Relaxed structures from a DFT study of Sr in place of Zn at the 180° domain wall on (21-30) in wurtzite ZnO

They can include metastable forms and reference structures, such as a clean host or a free molecule. Learned potentials proposed many of the starting structures, and made any amorphous part.

The defect with the wall at one place (O108SrZn107), relaxed in r2SCAN+rVV10:
216
Lattice="10.3901 0 0 0 8.5351 0 -0.0003 3.0373 28.6637" pbc="T T T"
O 2.867 0.248 0.385
O 8.061 0.248 0.388
Zn 4.894 0.259 0.398
Zn 10.088 0.262 0.394
O 0.272 2.067 0.743
Zn 2.299 2.054 0.752
O 5.463 2.068 0.751
Zn 7.49 2.053 0.755
O 2.868 5.742 1.456
Zn 4.891 5.745 1.475
O 8.06 5.742 1.458
Zn 10.085 5.749 1.463
O 0.294 7.567 1.781
Zn 2.265 7.562 1.776
O 5.486 7.568 1.791
Zn 7.457 7.561 1.777
O 2.89 2.69 2.494
Zn 4.858 2.69 2.493
O 8.082 2.691 2.496
Zn 10.052 2.692 2.481
O 0.295 4.512 2.83
Zn 2.265 4.516 2.839
Zn 7.455 4.516 2.84
O 5.486 4.513 2.854
O 2.888 8.177 3.541
O 8.081 8.178 3.542
Zn 10.05 8.181 3.537
Zn 4.855 8.181 3.551
O 0.293 1.466 3.879
Zn 2.261 1.465 3.896
O 5.486 1.47 3.902
Zn 7.454 1.465 3.898
O 2.892 5.128 4.597
Zn 4.858 5.128 4.613
O 8.081 5.128 4.601
Zn 10.05 5.135 4.576
O 0.293 6.955 4.93
Zn 2.265 6.955 4.942
Zn 7.458 6.957 4.944
O 5.488 6.957 4.95
Zn 10.057 2.074 5.633
O 2.895 2.075 5.65
Zn 4.864 2.076 5.661
O 8.085 2.078 5.654
O 0.302 3.899 5.949
Zn 2.271 3.903 5.998
O 5.487 3.904 6.012
Zn 7.454 3.903 5.997
O 2.894 7.563 6.702
Zn 4.863 7.566 6.71
O 8.088 7.566 6.704
Zn 10.06 7.566 6.689
O 0.301 0.852 7.025
Zn 2.27 0.855 7.056
O 5.494 0.856 7.067
Zn 7.465 0.858 7.061
Zn 10.048 4.522 7.682
O 2.905 4.512 7.751
Zn 4.872 4.512 7.777
O 8.08 4.518 7.758
O 0.302 6.328 8.072
Zn 2.272 6.335 8.1
O 5.487 6.347 8.117
Zn 7.453 6.345 8.1
O 2.9 1.464 8.814
Zn 4.868 1.468 8.825
O 8.101 1.466 8.819
Zn 10.076 1.466 8.784
O 0.306 3.303 9.052
Zn 2.27 3.292 9.155
O 5.507 3.29 9.181
Zn 7.473 3.291 9.163
Zn 10.06 6.902 9.833
O 2.896 6.941 9.863
O 8.09 6.949 9.862
Zn 4.864 6.955 9.88
O 0.31 8.714 10.126
Zn 2.275 8.77 10.216
O 5.502 8.781 10.233
Zn 7.47 8.775 10.219
Zn 10.08 3.934 10.799
O 2.937 3.924 10.895
Zn 4.896 3.913 10.946
O 8.104 3.916 10.934
O 0.269 5.737 11.283
Zn 2.304 5.724 11.261
O 5.473 5.737 11.274
Zn 7.496 5.739 11.26
Zn 10.099 9.365 11.843
O 0.42 2.59 11.947
O 2.912 9.364 11.955
Zn 4.923 9.407 11.985
O 8.074 9.41 11.968
Zn 2.374 2.66 12.274
Zn 7.489 2.683 12.314
O 5.496 2.693 12.365
O 2.331 6.335 13.13
Zn 5.483 6.365 13.131
O 7.505 6.383 13.111
Zn 0.305 6.459 13.121
Zn 2.887 8.156 13.499
O 4.913 8.166 13.506
Zn 8.121 8.178 13.504
O 10.151 8.291 13.486
Sr 0.016 3.234 14.131
O 2.461 3.258 14.135
Zn 5.542 3.295 14.232
O 7.666 3.291 14.218
Zn 2.959 5.094 14.507
O 4.949 5.122 14.543
Zn 8.036 5.226 14.572
O 9.983 5.465 14.599
Zn 0.319 8.686 15.331
O 7.468 8.723 15.255
O 2.296 8.77 15.254
Zn 5.502 8.751 15.26
Zn 2.955 2.065 15.582
O 4.944 2.07 15.618
Zn 8.02 2.003 15.715
O 9.955 1.83 15.911
O 2.315 5.704 16.28
Zn 5.487 5.734 16.34
Zn 0.343 5.739 16.362
O 7.451 5.728 16.363
Zn 2.904 7.543 16.672
Zn 8.126 7.547 16.697
O 4.872 7.561 16.684
O 10.084 7.523 16.772
O 2.305 2.655 17.354
Zn 5.482 2.682 17.414
O 7.444 2.686 17.442
Zn 0.332 2.622 17.485
Zn 2.898 4.495 17.717
O 4.867 4.511 17.737
Zn 8.122 4.502 17.738
O 10.099 4.475 17.729
O 2.291 8.155 18.433
Zn 5.514 8.165 18.44
O 7.482 8.173 18.445
Zn 0.318 8.174 18.496
Zn 2.91 9.983 18.791
O 4.877 9.985 18.805
Zn 8.118 9.993 18.821
O 10.081 9.977 18.906
Zn 0.315 5.11 19.496
O 2.287 5.11 19.477
Zn 5.523 5.117 19.488
O 7.493 5.119 19.495
Zn 2.921 6.935 19.839
O 4.891 6.941 19.844
Zn 8.113 6.948 19.848
O 10.082 6.927 19.875
Zn 0.337 10.611 20.629
O 2.305 10.604 20.553
Zn 5.515 10.603 20.558
O 7.483 10.606 20.575
Zn 2.926 3.901 20.888
O 4.895 3.9 20.894
Zn 8.116 3.898 20.902
O 10.087 3.904 20.914
Zn 0.328 7.553 21.62
O 2.3 7.554 21.597
Zn 5.521 7.555 21.601
O 7.491 7.557 21.607
Zn 2.929 9.378 21.957
O 4.897 9.38 21.962
Zn 8.12 9.381 21.968
O 10.089 9.37 21.999
O 2.303 4.509 22.648
Zn 0.332 4.516 22.666
Zn 5.525 4.509 22.652
O 7.495 4.512 22.659
Zn 2.93 6.335 23.004
O 4.899 6.335 23.007
Zn 8.123 6.337 23.009
O 10.092 6.335 23.023
Zn 0.336 9.995 23.744
O 2.306 9.994 23.715
Zn 5.527 9.995 23.719
O 7.497 9.996 23.726
Zn 2.935 3.288 24.048
O 4.902 3.289 24.055
Zn 8.129 3.288 24.054
O 10.098 3.29 24.063
O 2.307 6.945 24.761
Zn 5.532 6.948 24.761
O 7.5 6.946 24.766
Zn 0.338 6.95 24.771
Zn 2.939 8.768 25.113
O 4.905 8.771 25.12
Zn 8.131 8.768 25.118
O 10.098 8.769 25.134
Zn 0.336 3.902 25.822
O 2.306 3.903 25.806
Zn 5.53 3.9 25.816
O 7.5 3.903 25.811
Zn 2.936 5.724 26.168
O 4.904 5.724 26.165
Zn 8.129 5.724 26.171
O 10.098 5.723 26.169
Zn 0.337 9.392 26.891
O 2.308 9.384 26.872
Zn 5.528 9.39 26.884
O 7.499 9.384 26.876
Zn 2.904 11.207 27.185
O 4.928 11.211 27.201
Zn 8.095 11.206 27.188
O 10.12 11.21 27.201
O 2.33 6.349 27.91
O 7.521 6.346 27.913
Zn 0.303 6.364 27.906
Zn 5.495 6.361 27.906
Zn 2.902 8.156 28.262
O 4.929 8.168 28.275
Zn 8.09 8.155 28.263
O 10.117 8.166 28.27

The defect with the wall at one place (O108SrZn107), relaxed in r2SCAN+rVV10:
216
Lattice="10.3901 0 0 0 8.5351 0 -0.0003 3.0373 28.6637" pbc="T T T"
O 2.868 0.248 0.387
O 8.062 0.248 0.388
Zn 4.895 0.26 0.398
Zn 10.089 0.262 0.396
O 0.273 2.067 0.745
Zn 2.299 2.054 0.754
O 5.464 2.069 0.752
Zn 7.49 2.053 0.755
O 2.868 5.743 1.455
Zn 4.891 5.746 1.473
O 8.059 5.743 1.456
Zn 10.085 5.75 1.461
O 0.293 7.568 1.783
Zn 2.265 7.562 1.778
O 5.486 7.569 1.792
Zn 7.457 7.562 1.776
O 2.889 2.691 2.496
Zn 4.857 2.691 2.493
O 8.082 2.691 2.497
Zn 10.052 2.693 2.482
O 0.294 4.513 2.828
Zn 2.264 4.517 2.837
Zn 7.454 4.517 2.836
O 5.485 4.514 2.852
O 2.886 8.178 3.543
O 8.08 8.179 3.541
Zn 10.049 8.182 3.539
Zn 4.854 8.182 3.551
O 0.291 1.467 3.881
Zn 2.26 1.466 3.898
O 5.484 1.471 3.902
Zn 7.453 1.466 3.898
O 2.889 5.131 4.596
Zn 4.856 5.131 4.609
O 8.079 5.131 4.597
Zn 10.048 5.138 4.573
O 0.291 6.957 4.934
Zn 2.263 6.957 4.947
Zn 7.456 6.959 4.943
O 5.485 6.959 4.953
Zn 10.055 2.074 5.635
O 2.892 2.075 5.654
Zn 4.861 2.077 5.661
O 8.083 2.079 5.655
O 0.299 3.901 5.944
Zn 2.267 3.905 5.995
O 5.484 3.906 6.007
Zn 7.45 3.905 5.99
O 2.89 7.566 6.708
Zn 4.859 7.57 6.711
O 8.085 7.569 6.702
Zn 10.058 7.569 6.693
O 0.297 0.855 7.032
Zn 2.267 0.859 7.062
O 5.491 0.86 7.069
Zn 7.462 0.86 7.063
O 2.901 4.516 7.747
O 8.074 4.522 7.749
Zn 10.042 4.524 7.674
Zn 4.866 4.516 7.768
O 0.298 6.327 8.075
Zn 2.269 6.338 8.11
O 5.481 6.349 8.119
Zn 7.449 6.349 8.099
O 2.895 1.468 8.823
Zn 4.865 1.471 8.828
O 8.098 1.468 8.824
Zn 10.075 1.467 8.795
O 0.301 3.309 9.046
Zn 2.265 3.301 9.153
O 5.501 3.297 9.174
Zn 7.467 3.295 9.151
Zn 10.052 6.9 9.831
O 2.883 6.938 9.874
O 8.083 6.949 9.858
Zn 4.85 6.963 9.875
O 0.301 8.711 10.133
Zn 2.265 8.771 10.217
O 5.497 8.785 10.233
Zn 7.464 8.775 10.216
Zn 10.073 3.934 10.791
O 2.925 3.937 10.892
Zn 4.883 3.916 10.934
O 8.099 3.918 10.918
O 0.277 5.742 11.31
Zn 2.262 5.737 11.307
O 5.48 5.746 11.285
Zn 7.446 5.739 11.264
O 0.415 2.58 11.925
Zn 10.071 9.348 11.869
O 2.921 9.351 11.976
Zn 4.88 9.402 11.999
O 8.095 9.401 11.989
Zn 2.365 2.665 12.257
O 5.492 2.696 12.345
Zn 7.484 2.69 12.293
Zn 4.9 6.373 13.034
O 8 6.385 13.005
Zn 10.038 6.484 13.013
O 2.868 6.35 13.057
Zn 2.3 8.171 13.4
O 5.44 8.19 13.412
Zn 7.463 8.201 13.393
O 0.267 8.283 13.399
Sr 0.009 3.23 14.112
O 2.451 3.256 14.123
Zn 5.547 3.297 14.214
O 7.667 3.291 14.2
O 4.988 5.117 14.549
Zn 2.94 5.068 14.55
Zn 8.011 5.219 14.582
O 10.013 5.436 14.629
Zn 0.293 8.674 15.341
O 7.473 8.728 15.278
O 2.323 8.766 15.272
Zn 5.456 8.756 15.29
Zn 2.949 2.059 15.572
O 4.939 2.078 15.606
Zn 8.022 2.001 15.702
O 9.959 1.828 15.898
O 2.323 5.698 16.295
Zn 5.49 5.73 16.337
Zn 0.35 5.733 16.374
O 7.455 5.729 16.361
Zn 2.901 7.541 16.676
Zn 8.129 7.549 16.691
O 4.87 7.554 16.689
O 10.088 7.519 16.78
O 2.309 2.655 17.35
Zn 5.487 2.683 17.404
O 7.449 2.688 17.432
Zn 0.336 2.619 17.476
Zn 2.907 4.486 17.731
O 4.874 4.51 17.74
Zn 8.129 4.501 17.738
O 10.103 4.469 17.74
O 2.295 8.151 18.441
Zn 5.521 8.163 18.444
O 7.487 8.169 18.446
Zn 0.323 8.174 18.503
Zn 2.914 9.981 18.785
O 4.882 9.985 18.797
Zn 8.12 9.993 18.813
O 10.083 9.977 18.901
Zn 0.319 5.107 19.503
O 2.291 5.109 19.485
Zn 5.529 5.115 19.49
O 7.499 5.117 19.494
Zn 2.926 6.933 19.845
O 4.896 6.94 19.846
Zn 8.117 6.947 19.849
O 10.086 6.924 19.879
O 2.309 10.602 20.55
Zn 0.34 10.61 20.624
Zn 5.518 10.601 20.552
O 7.486 10.604 20.569
Zn 2.931 3.897 20.893
O 4.9 3.897 20.895
Zn 8.119 3.896 20.901
O 10.09 3.9 20.919
Zn 0.332 7.551 21.623
O 2.303 7.552 21.602
Zn 5.525 7.554 21.602
O 7.495 7.556 21.608
Zn 2.932 9.378 21.955
O 4.9 9.38 21.959
Zn 8.123 9.381 21.964
O 10.093 9.37 21.997
Zn 0.335 4.514 22.669
O 2.306 4.507 22.651
Zn 5.529 4.507 22.652
O 7.498 4.51 22.658
Zn 2.933 6.333 23.006
O 4.902 6.333 23.008
Zn 8.126 6.335 23.009
O 10.095 6.333 23.026
Zn 0.338 9.994 23.742
O 2.309 9.993 23.715
Zn 5.53 9.994 23.716
O 7.5 9.995 23.722
Zn 2.938 3.286 24.05
O 4.905 3.288 24.056
Zn 8.131 3.287 24.053
O 10.1 3.288 24.066
Zn 0.34 6.95 24.773
O 2.31 6.944 24.764
Zn 5.534 6.948 24.761
O 7.503 6.945 24.767
Zn 2.941 8.768 25.112
O 4.908 8.771 25.119
Zn 8.133 8.768 25.115
O 10.101 8.768 25.133
Zn 0.338 3.901 25.823
O 2.308 3.902 25.808
Zn 5.532 3.899 25.816
O 7.502 3.903 25.811
Zn 2.938 5.723 26.17
O 4.907 5.724 26.165
Zn 8.131 5.724 26.171
O 10.1 5.723 26.171
Zn 0.339 9.392 26.889
O 2.31 9.384 26.871
Zn 5.53 9.39 26.882
O 7.501 9.384 26.873
Zn 2.906 11.207 27.187
O 4.929 11.211 27.203
Zn 8.098 11.206 27.188
O 10.122 11.21 27.203
O 2.332 6.348 27.912
O 7.523 6.346 27.913
Zn 0.305 6.364 27.907
Zn 5.496 6.361 27.906
Zn 2.903 8.156 28.261
O 4.93 8.168 28.274
Zn 8.092 8.155 28.261
O 10.119 8.166 28.269

The defect with the wall at one place (O108SrZn107), relaxed in r2SCAN+rVV10:
216
Lattice="10.3901 0 0 0 8.5351 0 -0.0003 3.0373 28.6637" pbc="T T T"
O 2.87 0.247 0.39
O 8.062 0.247 0.391
Zn 4.897 0.26 0.4
Zn 10.089 0.262 0.399
O 0.273 2.067 0.748
Zn 2.299 2.053 0.756
O 5.465 2.069 0.751
Zn 7.491 2.053 0.756
O 2.869 5.744 1.457
Zn 4.893 5.747 1.473
O 8.059 5.742 1.46
Zn 10.084 5.75 1.467
O 0.293 7.569 1.788
Zn 2.265 7.562 1.78
O 5.487 7.569 1.794
Zn 7.458 7.562 1.781
O 2.889 2.693 2.496
Zn 4.857 2.693 2.491
O 8.082 2.692 2.498
Zn 10.051 2.694 2.484
O 0.294 4.514 2.836
Zn 2.263 4.518 2.839
Zn 7.455 4.517 2.842
O 5.486 4.515 2.853
O 2.886 8.181 3.544
O 8.079 8.179 3.547
Zn 10.048 8.184 3.543
Zn 4.853 8.183 3.552
O 0.29 1.47 3.885
Zn 2.258 1.468 3.898
O 5.484 1.472 3.899
Zn 7.452 1.468 3.9
O 2.888 5.135 4.596
Zn 4.855 5.134 4.607
O 8.078 5.131 4.604
Zn 10.046 5.14 4.581
O 0.289 6.96 4.939
Zn 2.261 6.961 4.947
O 5.485 6.961 4.953
Zn 7.455 6.96 4.951
Zn 10.052 2.079 5.638
O 2.89 2.082 5.652
Zn 4.859 2.081 5.656
O 8.081 2.081 5.657
O 0.295 3.905 5.957
Zn 2.264 3.91 5.994
O 5.484 3.909 6.004
Zn 7.451 3.907 6.002
O 2.889 7.574 6.705
Zn 4.859 7.572 6.711
O 8.082 7.568 6.714
Zn 10.054 7.573 6.697
O 0.296 0.86 7.033
Zn 2.264 0.865 7.058
O 5.488 0.863 7.063
Zn 7.458 0.862 7.063
O 2.897 4.525 7.745
Zn 10.04 4.531 7.689
Zn 4.864 4.521 7.762
O 8.072 4.521 7.763
O 0.295 6.336 8.083
Zn 2.267 6.347 8.105
Zn 7.45 6.348 8.116
O 5.482 6.351 8.118
O 2.887 1.483 8.819
Zn 4.857 1.478 8.817
O 8.095 1.468 8.822
Zn 10.07 1.475 8.793
O 0.29 3.316 9.069
Zn 2.255 3.315 9.15
O 5.501 3.3 9.164
Zn 7.47 3.294 9.174
Zn 10.051 6.914 9.84
O 8.081 6.944 9.882
O 2.887 6.955 9.866
Zn 4.857 6.96 9.878
O 0.295 8.728 10.141
Zn 2.259 8.783 10.209
O 5.493 8.789 10.214
Zn 7.459 8.778 10.214
Zn 10.045 3.932 10.817
Zn 4.893 3.939 10.91
O 2.93 3.961 10.881
O 8.072 3.891 10.955
O 0.269 5.743 11.305
Zn 7.473 5.731 11.298
Zn 2.246 5.753 11.282
O 5.505 5.757 11.289
Zn 10.038 9.377 11.868
O 0.43 2.595 11.957
O 2.924 9.367 11.968
Zn 4.888 9.382 11.982
O 8.066 9.395 11.988
Zn 2.361 2.678 12.229
O 5.43 2.703 12.348
Zn 7.414 2.681 12.376
O 2.908 6.391 13.02
Zn 4.877 6.375 13.045
O 8.07 6.324 13.079
Zn 10.044 6.458 13.053
Zn 2.264 8.2 13.374
O 5.474 8.187 13.391
Zn 7.497 8.168 13.393
O 0.239 8.299 13.383
Sr 10.357 3.25 14.13
O 2.708 3.307 14.099
Zn 4.83 3.319 14.096
O 7.916 3.254 14.162
O 5.375 5.135 14.473
Zn 7.425 5.092 14.463
Zn 2.389 5.235 14.484
O 0.39 5.478 14.52
Zn 0.267 8.655 15.327
O 7.49 8.726 15.269
O 2.301 8.756 15.261
Zn 5.478 8.785 15.259
Zn 2.881 2.028 15.641
O 4.88 2.069 15.606
Zn 8.035 2.006 15.675
O 9.994 1.819 15.913
O 7.484 5.705 16.326
Zn 0.377 5.738 16.431
O 2.412 5.719 16.38
Zn 5.459 5.736 16.352
Zn 8.109 7.52 16.67
Zn 2.93 7.57 16.685
O 4.899 7.574 16.67
O 10.074 7.502 16.771
O 2.293 2.661 17.388
Zn 5.504 2.67 17.37
O 7.462 2.669 17.418
Zn 0.32 2.612 17.503
O 4.908 4.496 17.744
Zn 8.118 4.494 17.713
O 10.102 4.468 17.741
Zn 2.944 4.474 17.767
O 2.296 8.163 18.446
Zn 5.532 8.165 18.439
O 7.495 8.153 18.437
Zn 0.321 8.168 18.492
Zn 2.926 9.981 18.812
O 4.892 9.989 18.788
Zn 8.117 9.979 18.806
O 10.08 9.963 18.919
Zn 0.326 5.098 19.511
O 2.297 5.104 19.507
Zn 5.547 5.112 19.497
O 7.514 5.106 19.487
Zn 2.928 6.933 19.843
O 4.901 6.937 19.836
Zn 8.128 6.937 19.842
O 10.097 6.918 19.875
Zn 5.525 10.598 20.548
Zn 0.345 10.6 20.636
O 2.314 10.601 20.567
O 7.491 10.595 20.566
Zn 2.939 3.895 20.912
O 4.908 3.895 20.897
Zn 8.126 3.886 20.897
O 10.096 3.892 20.924
Zn 0.338 7.545 21.622
O 2.31 7.549 21.603
Zn 5.53 7.549 21.595
O 7.5 7.547 21.601
Zn 2.939 9.371 21.967
O 4.907 9.376 21.956
Zn 8.126 9.373 21.962
O 10.096 9.361 22.005
Zn 0.339 4.508 22.674
O 2.309 4.505 22.665
Zn 5.536 4.504 22.656
O 7.505 4.503 22.656
Zn 2.939 6.332 23.01
O 4.908 6.331 23.004
Zn 8.13 6.33 23.006
O 10.1 6.329 23.026
Zn 0.342 9.988 23.748
O 2.313 9.989 23.722
Zn 5.535 9.989 23.714
O 7.504 9.989 23.721
Zn 2.942 3.281 24.059
O 4.91 3.283 24.058
Zn 8.135 3.281 24.054
O 10.104 3.282 24.07
Zn 0.343 6.946 24.774
O 2.313 6.942 24.766
Zn 5.538 6.945 24.759
O 7.506 6.941 24.764
Zn 2.945 8.764 25.119
O 4.912 8.768 25.119
Zn 8.136 8.764 25.117
O 10.103 8.764 25.139
Zn 0.34 3.898 25.827
O 2.311 3.899 25.814
Zn 5.536 3.896 25.818
O 7.505 3.899 25.811
Zn 2.941 5.721 26.173
O 4.91 5.722 26.164
Zn 8.133 5.721 26.172
O 10.103 5.72 26.172
Zn 0.34 9.39 26.895
O 2.312 9.382 26.875
Zn 5.533 9.388 26.883
O 7.503 9.382 26.875
Zn 2.908 11.204 27.192
O 4.932 11.208 27.204
Zn 8.099 11.203 27.191
O 10.124 11.207 27.208
O 2.333 6.346 27.913
O 7.525 6.345 27.913
Zn 0.305 6.362 27.909
Zn 5.499 6.361 27.905
Zn 2.905 8.154 28.265
O 4.931 8.167 28.274
Zn 8.093 8.153 28.265
O 10.12 8.165 28.275

The defect with the wall at one place (O108SrZn107), relaxed in r2SCAN+rVV10:
216
Lattice="10.3901 0 0 0 8.5351 0 -0.0003 3.0373 28.6637" pbc="T T T"
O 2.87 0.245 0.391
O 8.062 0.244 0.386
Zn 4.896 0.261 0.402
Zn 10.089 0.261 0.396
O 0.271 2.067 0.747
Zn 2.297 2.05 0.757
Zn 7.492 2.049 0.754
O 5.465 2.07 0.754
O 2.866 5.741 1.461
Zn 4.89 5.746 1.478
O 8.057 5.739 1.457
Zn 10.082 5.748 1.467
O 0.289 7.567 1.786
Zn 2.261 7.559 1.779
O 5.484 7.568 1.795
Zn 7.455 7.559 1.776
O 2.884 2.689 2.499
Zn 4.853 2.691 2.494
O 8.077 2.689 2.497
Zn 10.047 2.691 2.484
O 0.288 4.511 2.837
Zn 2.257 4.514 2.841
Zn 7.449 4.514 2.839
O 5.48 4.512 2.856
O 2.879 8.177 3.544
O 8.072 8.176 3.543
Zn 10.04 8.181 3.541
Zn 4.846 8.181 3.552
O 0.282 1.467 3.885
Zn 2.25 1.464 3.899
O 5.476 1.469 3.902
Zn 7.444 1.464 3.898
O 2.878 5.129 4.6
Zn 4.845 5.129 4.61
O 8.069 5.127 4.601
Zn 10.037 5.134 4.584
O 0.279 6.955 4.936
Zn 2.25 6.955 4.945
Zn 7.445 6.956 4.945
O 5.474 6.957 4.952
Zn 10.04 2.075 5.638
O 2.878 2.076 5.654
Zn 4.846 2.076 5.658
O 8.069 2.077 5.655
O 0.282 3.9 5.963
Zn 2.251 3.903 5.997
O 5.471 3.904 6.007
Zn 7.438 3.903 5.998
O 2.875 7.567 6.704
Zn 4.844 7.567 6.709
O 8.068 7.565 6.707
Zn 10.04 7.567 6.692
O 0.28 0.854 7.035
Zn 2.25 0.858 7.06
O 5.472 0.858 7.066
Zn 7.442 0.857 7.059
Zn 10.027 4.523 7.698
O 2.878 4.515 7.751
Zn 4.845 4.514 7.764
O 8.059 4.518 7.758
O 0.278 6.332 8.08
Zn 2.25 6.34 8.103
O 5.465 6.344 8.114
Zn 7.433 6.345 8.106
O 2.871 1.472 8.82
Zn 4.84 1.471 8.823
O 8.073 1.466 8.818
Zn 10.047 1.467 8.791
O 0.271 3.304 9.079
Zn 2.237 3.301 9.158
O 5.477 3.296 9.17
Zn 7.446 3.293 9.163
Zn 10.031 6.92 9.833
O 2.868 6.948 9.862
O 8.062 6.946 9.868
Zn 4.836 6.953 9.871
O 0.276 8.734 10.151
Zn 2.243 8.776 10.218
O 5.472 8.779 10.222
Zn 7.44 8.776 10.215
Zn 10.032 3.92 10.827
O 2.884 3.94 10.898
Zn 4.844 3.931 10.914
O 8.054 3.894 10.94
O 0.245 5.741 11.288
Zn 2.222 5.745 11.276
O 5.482 5.748 11.284
Zn 7.45 5.733 11.28
Zn 10.026 9.383 11.877
O 0.386 2.614 12.027
O 2.886 9.357 11.977
Zn 4.845 9.368 11.984
O 8.052 9.403 11.98
Zn 2.317 2.67 12.276
O 5.366 2.691 12.346
Zn 7.336 2.673 12.312
O 2.879 6.38 13.009
Zn 4.84 6.375 13.027
Zn 10.039 6.442 13.037
O 8.06 6.332 13.054
Zn 2.216 8.187 13.408
O 5.507 8.18 13.401
Zn 7.478 8.18 13.412
O 0.242 8.283 13.389
O 2.749 3.288 14.126
Zn 4.78 3.296 14.134
O 7.761 3.279 14.116
Sr 10.111 3.28 14.151
Zn 7.338 5.137 14.415
O 5.312 5.147 14.472
Zn 2.372 5.203 14.47
O 0.383 5.456 14.503
Zn 4.899 8.766 15.147
O 2.888 8.733 15.15
Zn 10.099 8.685 15.226
O 8.048 8.78 15.178
Zn 7.353 2.017 15.525
Zn 2.381 2.01 15.604
O 5.325 2.077 15.563
O 0.4 1.827 15.794
Zn 5.456 5.734 16.347
O 7.488 5.699 16.293
O 2.411 5.724 16.369
Zn 0.384 5.768 16.409
Zn 8.053 7.504 16.692
Zn 2.929 7.552 16.716
O 4.958 7.566 16.698
O 10.065 7.508 16.777
Zn 5.468 2.678 17.435
O 7.501 2.659 17.377
Zn 0.396 2.643 17.532
O 2.426 2.686 17.451
Zn 8.132 4.48 17.678
O 10.121 4.47 17.715
Zn 2.977 4.511 17.771
O 4.943 4.515 17.763
O 7.514 8.162 18.445
Zn 0.339 8.182 18.466
O 2.315 8.169 18.453
Zn 5.55 8.164 18.454
Zn 2.963 9.977 18.843
O 4.929 9.98 18.832
Zn 8.133 9.996 18.777
O 10.098 9.982 18.889
Zn 0.34 5.112 19.491
O 2.311 5.121 19.514
Zn 5.58 5.126 19.514
O 7.547 5.109 19.463
Zn 8.156 6.939 19.84
Zn 2.947 6.941 19.858
O 4.918 6.941 19.855
O 10.123 6.934 19.866
Zn 0.357 10.604 20.623
O 2.326 10.604 20.588
Zn 5.56 10.607 20.581
O 7.524 10.601 20.554
Zn 2.955 3.901 20.907
O 4.926 3.901 20.902
Zn 8.15 3.895 20.885
O 10.119 3.902 20.908
O 7.52 7.55 21.597
Zn 0.356 7.55 21.617
O 2.327 7.558 21.615
Zn 5.55 7.556 21.609
Zn 2.957 9.378 21.982
O 4.926 9.38 21.973
Zn 8.145 9.377 21.955
O 10.113 9.367 21.997
O 7.521 4.507 22.645
Zn 0.357 4.512 22.663
O 2.327 4.51 22.665
Zn 5.551 4.509 22.662
Zn 2.954 6.334 23.015
O 4.924 6.335 23.013
Zn 8.147 6.332 23.004
O 10.116 6.332 23.02
Zn 0.354 9.992 23.743
O 2.325 9.994 23.734
Zn 5.551 9.994 23.73
O 7.52 9.991 23.716
Zn 8.149 3.286 24.046
Zn 2.955 3.287 24.06
O 4.923 3.288 24.062
O 10.117 3.288 24.062
Zn 0.354 6.948 24.77
O 2.324 6.944 24.77
Zn 5.551 6.948 24.767
O 7.519 6.942 24.762
Zn 2.955 8.765 25.125
O 4.923 8.77 25.127
Zn 8.148 8.765 25.114
O 10.114 8.767 25.134
Zn 0.349 3.9 25.822
O 2.319 3.902 25.815
Zn 5.545 3.899 25.823
O 7.515 3.9 25.805
Zn 2.948 5.722 26.176
O 4.917 5.724 26.169
Zn 8.142 5.721 26.17
O 10.111 5.722 26.169
Zn 0.346 9.39 26.893
O 2.317 9.382 26.88
Zn 5.54 9.391 26.891
O 7.511 9.381 26.871
Zn 2.912 11.204 27.192
O 4.937 11.211 27.207
Zn 8.106 11.203 27.184
O 10.13 11.209 27.203
O 2.337 6.345 27.916
O 7.529 6.342 27.911
Zn 0.309 6.363 27.908
Zn 5.502 6.363 27.91
Zn 2.907 8.152 28.269
O 4.934 8.168 28.28
Zn 8.097 8.151 28.262
O 10.124 8.166 28.274
